Relaxed structures from a DFT study of these cases:
- an O vacancy with added NH near the interface of amorphous HfO2 on amorphous In2O3
- an O vacancy near the interface of amorphous HfO2 on amorphous In2O3

They can include metastable forms and reference structures, such as a clean host or a free molecule. Learned potentials proposed many of the starting structures, and made any amorphous part.

A periodic cell (HHf40In52NO157, charge +3, net moment 1 μB), relaxed in HSE06:
251
Lattice="11 0 0 0 11 0 0 0 26.2338" pbc="T T T"
Hf 5.36 5.563 0.119
O 10.927 9.539 0.065
O 9.537 7.254 0.342
Hf 7.766 8.254 0.267
O 5.839 9.559 0.298
O 10.99 4.588 0.392
O 1.109 0.916 0.557
In 9.831 0.259 0.657
O 3.793 6.597 0.667
O 7.707 0.962 0.811
In 1.715 5.763 0.806
O 2.747 3.762 0.983
O 2.794 9.783 1.137
In 5.725 0.473 1.427
In 0.769 2.939 1.388
In 4.344 8.446 1.452
O 3.821 1.405 1.618
O 8.725 9.476 1.724
O 9.939 1.977 1.904
O 5.658 4.743 1.908
O 6.642 7.547 1.897
In 7.978 2.854 2
In 10.703 8.443 1.994
O 1.432 7.326 2.236
In 2.146 0.246 2.456
In 4.225 3.297 2.628
O 6.096 2.177 2.785
O 1.059 4.742 2.841
O 8.424 4.671 2.984
In 6.773 5.912 3.222
O 0.267 10.229 3.163
O 5.707 10.326 3.245
O 1.343 2.006 3.28
In 7.433 9.119 3.324
O 4.223 7.887 3.465
In 10.279 5.356 3.645
O 9.99 7.441 3.776
In 10.377 1.491 3.945
In 2.486 6.683 3.867
O 8.358 2.004 4.113
O 3.595 4.898 4.097
In 6.512 0.976 4.531
O 2.666 10.71 4.533
O 3.798 2.47 4.61
In 1.775 3.664 4.6
O 7.252 7.496 4.591
O 10.563 3.491 4.854
In 4.278 9.388 4.91
O 7.927 10.352 4.927
In 0.879 9.691 5.129
O 6.441 5.034 5.155
In 8.301 3.61 5.451
O 1.307 5.634 5.545
O 2.328 8.157 5.476
O 10.68 0.472 5.73
O 9.228 5.465 5.693
In 9.13 7.492 5.729
In 4.815 3.892 5.758
O 5.089 0.184 5.962
In 3.143 1.101 6.099
O 6.618 2.529 6.109
In 6.128 6.809 6.26
O 10.462 8.888 6.533
O 1.696 2.688 6.57
In 9.009 10.493 6.641
O 4.912 8.415 6.661
In 10.8 4.738 6.905
In 2.471 6.705 7.035
O 4.424 5.62 7.095
O 7.686 7.83 7.297
O 4.241 2.603 7.448
O 9.597 2.977 7.431
O 1.914 0.004 7.522
In 0.249 1.494 7.553
In 5.936 1.334 7.686
O 7.441 10.78 7.976
O 1.544 4.974 8.137
O 10.145 6.371 8.213
In 5.961 9.252 8.262
O 7.372 4.974 8.549
O 10.141 10.931 8.474
In 2.7 3.374 8.566
O 1.705 7.599 8.712
In 0.269 9.066 8.652
O 4.652 10.92 8.858
In 5.401 5.323 9.009
In 8.317 6.849 9.108
In 8.486 3.301 9.232
O 5.952 7.319 9.272
O 1.339 2.04 9.449
In 2.614 0.225 9.514
O 6.685 2.092 9.494
In 0.583 5.91 9.726
O 9.488 8.654 9.784
O 3.897 4.375 9.937
O 10.167 4.309 10.029
In 8.618 10.699 9.981
O 1.431 9.807 10.391
O 6.623 9.765 10.356
In 5.586 0.642 10.672
O 9.225 1.748 10.695
H 5.714 3.542 10.977
In 0.156 2.866 11.111
O 3.624 1.073 11.171
N 6.154 4.439 11.198
In 5.938 7.882 11.271
O 7.905 6.944 11.355
O 3.857 7.161 11.377
O 7.426 4.191 11.455
O 1.558 4.638 11.476
O 0.511 7.085 11.462
In 2.137 8.416 11.729
In 3.565 5.184 11.894
In 9.676 8.184 11.872
O 8.864 10.164 12.09
O 6.61 0.925 12.402
In 8.118 2.334 12.423
O 0.937 1.82 12.766
In 3.055 2.03 12.911
O 9.874 3.963 12.899
In 0.342 5.519 13.038
O 4.34 3.624 13.051
In 8.192 5.45 13.091
O 5.752 8.738 13.096
O 0.173 9.025 13.334
In 7.139 10.179 13.439
O 9.642 6.846 13.52
O 3.065 8.996 13.46
In 10.204 10.786 13.637
O 9.266 1.586 14.003
O 7.161 3.343 14.1
O 4.021 6.002 14.152
O 1.429 4.085 14.287
O 3.655 0.929 14.533
O 6.762 5.872 14.478
Hf 0.103 2.658 14.632
Hf 4.449 8.048 14.682
O 8.803 9.396 14.732
In 2.213 10.381 14.728
Hf 5.361 4.259 14.791
O 0.872 6.526 14.816
O 0.522 0.558 15.112
O 6.92 0.353 15.194
Hf 10.502 8.002 15.223
Hf 2.458 5.497 15.572
O 6.175 8.352 15.603
Hf 7.941 2.201 15.678
O 9.615 3.616 15.684
O 1.206 8.918 15.789
O 3.574 3.799 15.882
O 3.85 9.734 16.026
Hf 4.901 0.593 16.207
O 5.899 2.601 16.238
O 9.182 6.487 16.249
O 3.362 7.201 16.306
Hf 7.126 6.824 16.41
O 9.187 0.813 16.601
O 0.893 2.461 16.576
O 5.695 5.329 16.635
Hf 8.101 10.063 16.605
O 9.983 9.189 16.994
Hf 9.35 4.736 17.339
Hf 0.131 0.795 17.45
O 1.815 5.046 17.408
Hf 2.339 8.563 17.414
O 8.007 3.211 17.526
O 6.239 10.728 17.491
O 3.621 1.126 17.602
Hf 2.578 3.097 17.66
O 7.563 8.362 17.695
Hf 6.223 4.006 18.009
O 1.452 10.367 18.01
O 0.764 7.464 18.134
O 7.611 5.624 18.24
O 4.405 3.404 18.542
O 10.63 4.466 18.775
O 8.505 10.297 18.835
O 1.505 1.683 18.936
O 10.093 1.55 19.048
Hf 10.117 8.6 18.973
O 3.228 9.031 19.234
Hf 6.558 9.654 19.152
Hf 2.933 0.137 19.438
Hf 1.257 5.815 19.381
O 5.817 7.847 19.523
O 2.142 3.877 19.636
O 3.181 6.264 19.628
O 9.024 7.238 19.889
O 4.979 10.75 19.917
Hf 0.242 2.937 20.15
O 6.112 4.493 20.077
Hf 7.129 6.411 20.273
Hf 8.947 0.579 20.445
O 10.532 9.955 20.358
Hf 4.098 3.652 20.517
O 7.221 1.793 20.609
O 0.454 7.494 20.618
Hf 4.032 7.645 20.621
O 3.657 1.691 20.812
O 7.2 10.234 21.068
O 0.315 4.939 21.168
O 1.967 10.713 21.246
O 9.6 2.47 21.343
O 8.443 5.138 21.299
Hf 5.649 0.767 21.556
O 5.483 6.636 21.654
Hf 7.472 3.479 21.842
Hf 0.869 9.1 21.835
O 3.212 4.712 21.947
Hf 9.887 6.554 21.877
O 1.096 2.464 21.992
O 7.825 7.582 22.022
O 5.389 2.865 22.13
O 2.755 8.008 22.138
O 9.308 0.13 22.395
O 10.019 8.527 22.694
O 4.278 10.913 22.74
Hf 2.51 1.078 22.825
Hf 8.048 9.565 22.915
Hf 1.326 4.456 23.011
O 6.514 4.762 23.243
O 0.568 6.443 23.245
Hf 10.247 1.761 23.295
O 6.783 0.301 23.515
O 8.231 2.731 23.498
Hf 6.619 6.767 23.491
Hf 4.454 4.397 23.561
O 6.205 8.8 23.707
O 0.842 0.559 23.802
O 3.002 2.835 23.803
O 1.165 8.994 23.916
O 10.762 3.643 23.985
O 9.099 6.299 23.95
Hf 2.639 7.309 24.134
O 4.693 6.37 24.237
O 2.56 5.246 24.407
Hf 5.058 10.312 24.561
Hf 10.477 7.877 24.759
O 8.622 9.067 24.838
O 3.175 0.467 24.86
O 9.369 1.092 25.041
O 3.537 8.938 24.974
Hf 7.455 1.775 25.109
In 9.431 4.708 25.297
O 4.966 3.847 25.454
O 5.513 1.141 25.587
O 6.895 6.624 25.601
Hf 1.797 10.17 25.581
O 1.258 7.277 25.663
In 3.541 2.269 25.875
O 7.923 3.548 26.15

A periodic cell (HHf40In52NO157, charge +3, net moment 1 μB), relaxed in HSE06:
251
Lattice="11 0 0 0 11 0 0 0 26.2338" pbc="T T T"
O 10.853 9.502 0.012
Hf 7.706 8.133 0.214
Hf 5.584 5.48 0.304
O 9.505 7.177 0.291
O 5.77 9.468 0.3
O 10.953 4.555 0.417
In 1.788 5.654 0.488
O 3.877 6.421 0.506
In 9.791 0.23 0.638
O 1.011 0.84 0.584
O 7.689 0.885 0.754
O 2.674 3.662 0.987
O 2.717 9.676 1.116
In 4.216 8.28 1.325
In 5.677 0.347 1.393
In 0.721 2.887 1.4
O 3.738 1.278 1.603
O 6.499 7.131 1.592
O 8.627 9.361 1.665
O 9.87 1.972 1.925
In 10.73 8.3 1.856
In 7.893 2.835 2.007
O 1.485 7.155 2.035
O 5.558 4.594 2.085
In 2.074 0.144 2.445
O 6.07 2.015 2.646
In 4.177 3.07 2.665
O 0.937 4.682 2.922
O 0.208 10.105 3.062
O 8.184 4.654 3.155
O 1.297 1.917 3.308
O 4.253 7.497 3.34
In 7.436 9.237 3.298
O 5.581 10.206 3.268
In 6.365 5.998 3.399
In 10.114 5.327 3.562
In 2.359 6.402 3.722
O 10.024 7.413 3.695
In 10.247 1.468 3.956
O 8.219 1.981 4.08
O 3.473 4.494 4.134
O 7.119 7.603 4.423
O 2.652 10.537 4.515
In 6.307 0.958 4.553
In 1.577 3.563 4.62
O 4.311 1.996 4.651
In 4.207 9.037 4.8
O 10.401 3.427 4.915
O 7.844 10.431 4.935
In 0.767 9.538 5.002
O 2.235 8.007 5.216
In 8.12 3.706 5.266
O 6.306 5.04 5.35
O 1.31 5.553 5.549
In 8.9 7.523 5.529
O 10.674 0.445 5.697
O 9.187 5.505 5.675
In 4.749 3.688 5.8
In 3.177 0.857 6.106
O 6.663 2.428 6.205
O 5.067 10.695 6.192
O 1.84 2.551 6.427
O 10.304 8.86 6.434
O 4.594 7.893 6.633
In 8.956 10.531 6.628
In 10.779 4.806 6.824
In 2.591 6.705 6.909
In 5.992 6.307 7.078
O 7.569 7.78 7.117
O 4.129 5.183 7.205
In 0.308 1.565 7.495
O 4.21 2.312 7.496
O 1.832 10.878 7.58
O 9.862 3.125 7.715
In 5.989 1.271 7.802
In 5.683 9.296 7.84
O 7.391 10.691 8.05
O 1.485 4.985 8.158
O 10.074 0.077 8.399
O 1.452 7.658 8.357
In 2.928 3.607 8.474
O 7.184 5.074 8.54
O 9.8 5.964 8.502
In 0.352 9.358 8.503
O 4.642 10.823 9.006
In 8.188 7.196 9.051
O 6.082 7.73 9.164
O 1.528 2.119 9.306
In 9.011 4.04 9.386
In 2.648 0.291 9.546
In 0.601 6.163 9.582
O 6.477 2.061 9.668
O 9.556 8.76 9.704
In 6.043 4.066 9.918
In 8.633 10.86 9.979
O 4.089 4.26 10.089
O 1.293 9.968 10.362
O 9.366 1.889 10.626
O 10.64 4.518 10.581
O 3.379 7.733 10.641
In 5.416 0.664 10.855
O 6.781 10.119 10.854
In 0.416 2.654 10.997
O 7.65 4.246 11.241
In 6.093 8.147 11.227
O 7.938 7.073 11.285
O 3.486 1.082 11.356
O 0.632 7.022 11.447
N 4.254 7.053 11.351
In 9.722 8.233 11.772
O 1.926 4.1 11.851
In 1.896 8.693 11.867
In 3.691 5.138 12
O 9.01 10.277 12.09
In 8.358 2.573 12.357
O 6.61 1.22 12.541
O 0.777 1.649 12.801
In 0.391 5.339 12.827
In 2.893 2.313 13.033
In 8.17 5.513 12.971
O 4.58 3.585 13.068
O 9.832 4.015 13.119
H 6.143 1.774 13.186
O 5.862 8.814 13.2
O 0.222 9.063 13.189
O 9.661 6.895 13.389
In 7.304 10.237 13.409
O 3.111 9.043 13.465
In 10.399 10.931 13.502
O 9.219 1.589 14.006
O 7.163 3.399 14.075
O 4.091 6.02 14.161
O 1.48 3.932 14.36
O 3.635 1.052 14.537
O 6.87 5.952 14.489
O 0.94 6.466 14.539
Hf 0.041 2.652 14.73
Hf 4.509 8.11 14.711
Hf 5.423 4.341 14.816
O 8.918 9.387 14.78
In 2.266 10.443 14.793
Hf 10.537 7.896 15.033
O 6.929 0.395 15.149
O 0.529 0.551 15.158
Hf 2.462 5.507 15.535
Hf 7.925 2.277 15.662
O 9.589 3.653 15.729
O 1.165 8.86 15.69
O 6.164 8.367 15.778
O 3.608 3.868 15.89
O 3.896 9.782 15.982
Hf 4.912 0.653 16.186
O 5.901 2.653 16.231
O 9.322 6.536 16.219
O 3.32 7.241 16.261
Hf 7.222 6.875 16.403
O 9.156 0.964 16.592
O 0.84 2.451 16.634
O 5.744 5.415 16.635
Hf 8.183 10.178 16.601
O 10.168 9.723 17.167
O 1.745 5.079 17.349
Hf 9.357 4.764 17.36
Hf 2.254 8.55 17.386
O 6.242 10.716 17.434
Hf 0.082 0.704 17.475
O 7.981 3.268 17.547
O 3.675 1.215 17.599
Hf 2.542 3.116 17.649
O 7.948 8.402 17.672
O 1.652 10.452 17.831
Hf 6.204 4.065 18.007
O 0.655 7.507 18.093
O 7.64 5.687 18.219
O 4.372 3.494 18.537
O 10.611 4.466 18.794
Hf 9.976 8.635 18.89
O 8.39 10.438 18.863
O 1.504 1.671 18.956
O 10.086 1.546 19.081
Hf 6.522 9.714 19.135
O 3.216 9.056 19.159
Hf 2.937 0.168 19.387
Hf 1.201 5.836 19.365
O 5.851 7.861 19.351
O 3.125 6.301 19.546
O 2.111 3.903 19.616
O 9.002 7.236 19.927
O 4.966 10.776 19.903
Hf 0.232 2.929 20.146
O 6.115 4.503 20.067
Hf 7.126 6.431 20.241
O 10.496 9.947 20.277
Hf 8.907 0.626 20.464
Hf 4.079 3.68 20.519
Hf 4.01 7.689 20.497
O 7.19 1.822 20.637
O 0.443 7.469 20.581
O 3.661 1.72 20.79
O 7.142 10.247 21.087
O 0.283 4.927 21.167
O 1.938 10.743 21.2
O 8.422 5.141 21.281
O 9.578 2.49 21.366
O 5.455 6.692 21.495
Hf 5.618 0.798 21.564
Hf 0.839 9.105 21.745
Hf 9.883 6.54 21.841
Hf 7.436 3.514 21.858
O 1.087 2.474 21.987
O 3.183 4.725 21.968
O 7.78 7.581 22.035
O 2.755 8.08 22.015
O 5.358 2.879 22.149
O 9.292 0.126 22.4
O 9.995 8.522 22.639
O 4.242 10.941 22.74
Hf 2.463 1.076 22.814
Hf 8.024 9.559 22.896
Hf 1.309 4.45 22.998
O 0.683 6.487 23.14
O 6.433 4.815 23.184
Hf 10.217 1.78 23.302
Hf 6.415 6.836 23.381
O 6.759 0.344 23.537
O 8.199 2.803 23.542
Hf 4.418 4.398 23.608
O 6.135 8.86 23.654
O 0.805 0.591 23.812
O 2.986 2.825 23.807
O 1.134 9.039 23.824
O 9.281 6.254 23.917
O 10.764 3.644 24
O 4.511 6.442 23.95
Hf 2.584 7.316 23.99
O 2.47 5.225 24.499
Hf 4.994 10.315 24.547
Hf 10.45 7.872 24.684
O 8.564 9.002 24.801
O 3.117 0.449 24.873
O 3.484 8.924 24.927
O 9.34 1.129 25.041
Hf 7.41 1.762 25.103
In 9.4 4.695 25.3
O 6.879 6.566 25.386
O 4.968 3.877 25.495
Hf 1.743 10.121 25.542
O 5.46 1.126 25.603
O 1.24 7.342 25.587
In 3.532 2.253 25.868
O 7.822 3.609 26.204

A periodic cell (HHf40In52NO157, charge +2), relaxed in HSE06:
251
Lattice="11 0 0 0 11 0 0 0 26.2338" pbc="T T T"
O 10.907 9.506 0.053
Hf 5.349 5.508 0.155
O 9.524 7.214 0.334
Hf 7.75 8.201 0.283
O 5.804 9.506 0.291
O 10.966 4.555 0.458
In 9.819 0.221 0.623
O 1.101 0.871 0.554
O 3.763 6.55 0.607
O 7.731 0.867 0.752
In 1.702 5.745 0.785
O 2.727 3.717 0.993
O 2.78 9.741 1.123
In 5.733 0.393 1.404
In 0.788 2.882 1.375
In 4.298 8.373 1.446
O 3.808 1.339 1.618
O 8.686 9.411 1.754
O 9.944 1.937 1.883
O 6.594 7.5 1.895
In 7.989 2.814 1.989
O 5.55 4.717 1.966
In 10.685 8.42 1.98
O 1.435 7.345 2.194
In 2.141 0.201 2.453
O 6.133 2.092 2.641
In 4.234 3.155 2.7
O 8.384 4.711 2.825
O 1.086 4.843 2.913
O 0.238 10.242 3.161
O 1.386 2.003 3.281
In 6.709 5.867 3.257
O 5.628 10.248 3.271
O 4.16 7.673 3.422
In 7.385 9.074 3.364
In 10.191 5.325 3.585
O 9.956 7.424 3.742
In 10.333 1.416 3.903
In 2.371 6.541 3.858
O 8.298 1.981 4.092
O 3.531 4.579 4.228
In 6.375 0.978 4.546
O 2.683 10.65 4.526
O 7.172 7.428 4.621
O 4.356 2.083 4.654
O 10.477 3.439 4.724
In 1.621 3.642 4.659
In 4.209 9.193 4.852
O 7.865 10.349 4.951
In 0.857 9.681 5.129
O 6.478 4.887 5.17
O 2.263 8.106 5.406
In 8.376 3.513 5.541
O 1.325 5.612 5.617
O 10.661 0.483 5.723
O 9.25 5.464 5.677
In 9.101 7.507 5.676
In 4.848 3.756 5.844
In 3.217 0.968 6.131
O 6.708 2.399 6.208
O 5.113 10.834 6.184
In 6.219 6.567 6.423
O 1.791 2.57 6.464
O 10.426 8.902 6.507
O 4.742 8.067 6.572
In 8.975 10.501 6.661
In 10.785 4.903 7.025
In 2.65 6.716 7.04
O 4.501 5.428 7.244
O 7.659 7.917 7.22
O 9.637 3.089 7.415
In 0.291 1.537 7.53
O 4.221 2.448 7.5
O 1.9 10.908 7.562
In 5.986 1.301 7.785
In 5.769 9.31 7.911
O 1.62 4.981 8.143
O 7.419 10.695 8.078
O 10.164 6.493 8.274
O 10.136 0.022 8.427
O 7.403 5.201 8.43
In 2.826 3.44 8.648
O 1.75 7.634 8.65
In 0.357 9.162 8.611
O 4.716 10.887 8.979
In 8.321 7.091 9.074
O 5.899 7.561 9.214
In 8.509 3.495 9.283
In 5.545 5.402 9.321
O 1.421 2.056 9.4
In 2.676 0.244 9.549
O 6.707 2.268 9.466
In 0.679 5.971 9.734
O 9.548 8.796 9.744
O 10.333 4.319 9.933
In 8.644 10.825 9.999
O 3.942 4.426 10.067
O 1.472 9.835 10.415
O 9.25 1.843 10.653
In 5.637 0.955 10.761
O 6.676 10.113 10.823
In 0.225 2.839 11.086
O 3.646 1.202 11.173
O 7.822 7.309 11.24
In 5.789 8.215 11.188
O 7.768 4.397 11.277
N 6.384 4.901 11.377
O 3.837 7.256 11.353
O 1.562 4.701 11.491
O 0.495 7.124 11.465
H 5.845 4.093 11.682
In 9.705 8.275 11.83
In 2.105 8.46 11.816
In 3.51 5.279 11.99
O 9.004 10.283 12.067
In 8.261 2.644 12.441
O 6.677 1.3 12.489
O 1.006 1.701 12.749
O 10.148 3.703 12.853
In 7.657 5.967 12.899
In 3.071 2.092 12.954
In 0.2 5.49 12.996
O 4.384 3.664 13.065
O 5.871 8.741 13.187
In 7.15 10.38 13.21
O 0.19 9.005 13.327
O 9.49 6.799 13.401
O 3.14 8.978 13.512
In 10.248 10.821 13.636
O 9.244 1.598 14.014
O 3.899 6.029 14.097
O 7.211 3.607 14.176
O 1.486 4.059 14.245
O 3.667 0.933 14.539
O 6.463 6.162 14.545
Hf 0.137 2.644 14.569
Hf 4.579 8.033 14.716
O 8.804 9.41 14.655
Hf 5.335 4.309 14.822
O 0.735 6.463 14.787
In 2.252 10.361 14.762
O 6.899 0.365 15.14
O 0.54 0.533 15.123
Hf 10.458 8.025 15.171
Hf 2.389 5.514 15.536
Hf 7.942 2.228 15.618
O 9.677 3.616 15.661
O 1.205 8.847 15.749
O 6.234 8.469 15.816
O 3.562 3.851 15.893
O 3.878 9.723 16.033
Hf 4.916 0.59 16.189
O 5.894 2.606 16.216
O 9.131 6.497 16.221
O 3.37 7.186 16.297
Hf 7.121 6.848 16.513
Hf 8.062 10.065 16.513
O 9.15 0.815 16.566
O 0.909 2.444 16.567
O 5.713 5.318 16.691
O 9.995 9.267 16.908
Hf 9.374 4.723 17.293
Hf 0.116 0.78 17.405
O 1.762 5.057 17.387
Hf 2.296 8.519 17.404
O 8.03 3.214 17.481
O 6.249 10.72 17.481
O 3.643 1.141 17.597
Hf 2.566 3.11 17.644
O 7.768 8.352 17.79
O 1.498 10.385 17.912
Hf 6.243 3.973 18.02
O 0.679 7.477 18.141
O 7.629 5.602 18.269
O 4.403 3.41 18.536
O 10.611 4.446 18.771
O 8.485 10.35 18.809
O 1.502 1.668 18.926
Hf 9.938 8.597 18.865
O 10.093 1.532 19.033
Hf 6.563 9.654 19.138
O 3.195 9.023 19.213
Hf 2.923 0.128 19.392
Hf 1.215 5.815 19.382
O 5.825 7.822 19.451
O 2.133 3.874 19.623
O 3.143 6.279 19.599
O 9.028 7.189 19.925
O 4.97 10.715 19.91
Hf 0.238 2.915 20.129
O 6.111 4.459 20.091
Hf 7.122 6.386 20.283
O 10.493 9.882 20.285
Hf 8.951 0.564 20.428
Hf 4.087 3.622 20.508
O 7.21 1.763 20.597
Hf 4.022 7.647 20.582
O 0.476 7.414 20.664
O 3.653 1.665 20.795
O 7.196 10.2 21.058
O 0.295 4.891 21.172
O 1.937 10.697 21.215
O 9.596 2.442 21.331
O 8.432 5.103 21.305
Hf 5.639 0.737 21.547
O 5.473 6.646 21.623
Hf 7.455 3.45 21.834
Hf 0.844 9.064 21.784
O 3.207 4.686 21.943
Hf 9.887 6.513 21.868
O 1.088 2.434 21.985
O 7.812 7.547 22.037
O 5.377 2.825 22.131
O 2.76 7.995 22.114
O 9.321 0.087 22.376
O 10.007 8.492 22.681
O 4.265 10.884 22.729
Hf 2.496 1.041 22.808
Hf 8.044 9.53 22.906
Hf 1.316 4.417 23.006
O 6.488 4.741 23.222
O 0.571 6.4 23.247
Hf 10.243 1.735 23.276
O 6.776 0.27 23.5
O 8.224 2.7 23.484
Hf 6.582 6.745 23.491
Hf 4.437 4.362 23.563
O 6.184 8.777 23.692
O 0.838 0.534 23.801
O 2.994 2.796 23.798
O 1.147 8.964 23.885
O 10.766 3.606 24.009
O 9.112 6.258 23.961
Hf 2.62 7.273 24.1
O 4.664 6.343 24.202
O 2.544 5.205 24.41
Hf 5.039 10.276 24.551
Hf 10.46 7.839 24.741
O 8.592 9.019 24.835
O 3.165 0.432 24.858
O 3.514 8.905 24.949
O 9.374 1.061 25.009
Hf 7.451 1.728 25.091
In 9.43 4.675 25.317
O 4.958 3.814 25.459
O 5.505 1.103 25.58
O 6.865 6.58 25.601
O 1.241 7.255 25.642
Hf 1.785 10.126 25.555
In 3.54 2.232 25.881
O 7.914 3.5 26.137

A periodic cell (HHf40In52NO157, charge +2), relaxed in HSE06:
251
Lattice="11 0 0 0 11 0 0 0 26.2338" pbc="T T T"
Hf 5.333 5.559 0.142
O 10.925 9.528 0.066
O 9.537 7.24 0.337
Hf 7.764 8.239 0.28
O 5.832 9.543 0.279
O 0.006 4.578 0.398
In 9.844 0.256 0.637
O 1.108 0.899 0.574
O 3.774 6.617 0.654
O 7.742 0.911 0.767
In 1.71 5.782 0.816
O 2.746 3.759 1.001
O 2.806 9.755 1.139
In 5.739 0.444 1.397
In 0.792 2.933 1.404
In 4.363 8.43 1.52
O 3.812 1.377 1.61
O 8.711 9.446 1.743
O 9.95 1.977 1.9
O 6.594 7.561 1.905
In 7.994 2.861 1.989
O 5.572 4.772 1.954
In 10.695 8.449 2.007
O 1.435 7.346 2.254
In 2.152 0.228 2.46
O 6.13 2.152 2.648
In 4.228 3.234 2.661
O 8.401 4.758 2.815
O 1.036 4.796 2.866
In 6.736 5.92 3.248
O 0.261 10.243 3.177
O 5.65 10.297 3.226
O 1.381 2.017 3.312
In 7.404 9.135 3.351
O 4.207 7.775 3.513
In 10.201 5.353 3.613
O 9.945 7.444 3.76
In 10.333 1.475 3.927
In 2.429 6.619 3.902
O 8.303 2.054 4.102
O 3.51 4.716 4.194
In 6.375 1.04 4.517
O 2.689 10.677 4.523
O 4.247 2.24 4.595
In 1.648 3.691 4.64
O 7.189 7.502 4.624
O 10.499 3.479 4.798
O 7.894 10.419 4.904
In 4.262 9.289 4.964
O 6.464 4.979 5.159
In 0.889 9.712 5.154
O 2.321 8.148 5.49
In 8.342 3.555 5.576
O 1.291 5.664 5.593
O 10.659 0.495 5.718
O 9.227 5.474 5.69
In 9.098 7.511 5.704
In 4.848 3.832 5.81
O 5.105 0.038 6.034
In 3.198 1.063 6.073
O 6.67 2.467 6.2
In 6.162 6.7 6.365
O 1.764 2.649 6.499
O 10.439 8.903 6.507
In 8.978 10.504 6.623
O 4.843 8.269 6.731
In 10.767 4.862 6.994
In 2.587 6.714 7.072
O 4.474 5.514 7.171
O 7.691 7.836 7.295
O 9.635 3.033 7.438
In 0.264 1.51 7.528
O 4.244 2.518 7.473
O 1.906 10.992 7.495
In 5.946 1.255 7.723
O 7.426 10.694 7.997
O 1.566 4.985 8.128
O 10.194 6.493 8.26
In 5.914 9.196 8.296
O 7.458 5.001 8.39
O 10.128 10.952 8.438
In 2.728 3.384 8.553
In 0.246 9.046 8.633
O 1.751 7.631 8.712
O 4.629 10.876 8.904
In 8.322 6.886 9.117
In 5.538 5.194 9.17
In 8.473 3.36 9.287
O 5.99 7.281 9.303
O 1.344 2.05 9.417
In 2.591 0.221 9.504
O 6.74 2.015 9.504
In 0.668 5.941 9.747
O 9.478 8.702 9.781
O 3.83 4.403 9.944
In 8.588 10.734 9.949
O 10.233 4.349 9.953
O 1.393 9.826 10.408
O 6.598 9.759 10.409
In 5.561 0.64 10.711
O 9.261 1.767 10.698
In 0.15 2.908 11.086
O 3.588 1.064 11.192
N 6.18 4.639 11.195
H 5.676 3.771 11.337
O 7.571 4.233 11.324
O 7.939 6.997 11.345
In 5.936 7.865 11.314
O 3.85 7.198 11.414
O 1.565 4.645 11.497
O 0.53 7.115 11.467
In 2.142 8.454 11.761
In 3.598 5.2 11.89
In 9.691 8.21 11.86
O 8.916 10.209 12.063
O 6.628 0.932 12.411
In 8.083 2.404 12.381
O 0.862 1.724 12.723
In 3.016 2.034 12.925
O 9.929 3.942 12.871
In 0.335 5.521 13.031
In 8.155 5.471 12.991
O 4.277 3.627 13.083
O 5.825 8.717 13.175
In 10.436 0.001 13.298
O 0.167 9.09 13.311
In 7.225 10.197 13.433
O 9.642 6.85 13.497
O 3.082 9.035 13.486
O 9.241 1.595 13.961
O 7.13 3.398 14.058
O 4.055 6.027 14.181
O 1.431 4.046 14.281
O 6.843 5.919 14.505
O 3.622 0.959 14.554
Hf 0.063 2.674 14.649
Hf 4.467 8.081 14.725
Hf 5.353 4.317 14.773
O 0.886 6.554 14.756
O 8.739 9.303 14.774
In 2.213 10.387 14.791
O 0.503 0.56 15.073
O 6.908 0.387 15.184
Hf 10.489 8.065 15.158
Hf 7.92 2.249 15.631
Hf 2.442 5.516 15.566
O 9.599 3.67 15.65
O 6.131 8.353 15.773
O 1.211 8.878 15.784
O 3.569 3.837 15.894
O 3.866 9.756 16.024
Hf 4.899 0.614 16.194
O 5.892 2.635 16.22
O 9.277 6.547 16.285
O 3.334 7.213 16.32
Hf 7.183 6.842 16.395
O 9.148 0.903 16.577
O 0.847 2.44 16.585
O 5.71 5.369 16.617
Hf 8.113 10.136 16.571
O 10.093 9.502 16.992
Hf 9.367 4.758 17.332
Hf 0.09 0.721 17.417
O 1.752 5.06 17.385
O 8 3.25 17.493
Hf 2.282 8.525 17.453
O 6.219 10.69 17.463
O 3.656 1.173 17.607
Hf 2.55 3.105 17.644
O 7.824 8.381 17.72
O 1.567 10.408 17.915
Hf 6.212 4.034 17.98
O 7.62 5.647 18.22
O 0.663 7.5 18.169
O 4.383 3.459 18.526
O 10.607 4.448 18.793
O 8.443 10.384 18.826
O 1.505 1.67 18.928
Hf 9.926 8.614 18.856
O 10.105 1.51 19.046
Hf 6.543 9.664 19.139
O 3.215 9.032 19.244
Hf 2.933 0.143 19.41
Hf 1.208 5.82 19.405
O 5.836 7.83 19.453
O 2.126 3.882 19.625
O 3.136 6.294 19.592
O 9.029 7.189 19.914
O 4.981 10.75 19.906
Hf 0.246 2.91 20.135
O 6.116 4.484 20.064
Hf 7.128 6.398 20.274
O 10.487 9.877 20.279
Hf 8.938 0.583 20.443
Hf 4.091 3.641 20.504
O 7.213 1.779 20.61
Hf 4.029 7.641 20.598
O 0.488 7.411 20.693
O 3.656 1.686 20.8
O 7.186 10.212 21.067
O 0.302 4.901 21.184
O 1.936 10.71 21.221
O 9.598 2.454 21.331
O 8.434 5.117 21.305
Hf 5.644 0.755 21.558
O 5.486 6.649 21.631
Hf 7.46 3.467 21.839
Hf 0.847 9.074 21.792
O 3.212 4.705 21.938
Hf 9.885 6.529 21.88
O 1.092 2.443 21.989
O 7.82 7.565 22.03
O 5.383 2.851 22.127
O 2.766 7.999 22.123
O 9.329 0.098 22.378
O 10.014 8.507 22.687
O 4.268 10.9 22.732
Hf 2.499 1.055 22.82
Hf 8.046 9.545 22.907
Hf 1.32 4.433 23.015
O 6.499 4.753 23.233
Hf 10.25 1.746 23.281
O 0.55 6.406 23.281
O 6.782 0.285 23.502
O 8.229 2.708 23.482
Hf 6.615 6.755 23.502
Hf 4.445 4.384 23.563
O 6.198 8.787 23.698
O 0.843 0.55 23.809
O 2.995 2.819 23.8
O 1.157 8.979 23.892
O 10.759 3.622 23.993
O 9.081 6.283 23.959
Hf 2.633 7.298 24.115
O 4.685 6.362 24.223
O 2.56 5.232 24.403
Hf 5.054 10.293 24.558
Hf 10.473 7.862 24.753
O 8.609 9.045 24.836
O 3.171 0.452 24.867
O 3.529 8.93 24.944
O 9.383 1.077 25.016
Hf 7.463 1.752 25.099
In 9.439 4.701 25.31
O 4.953 3.846 25.463
O 5.514 1.135 25.573
O 6.875 6.61 25.617
Hf 1.807 10.134 25.578
O 1.264 7.293 25.663
In 3.539 2.258 25.881
O 7.929 3.523 26.132
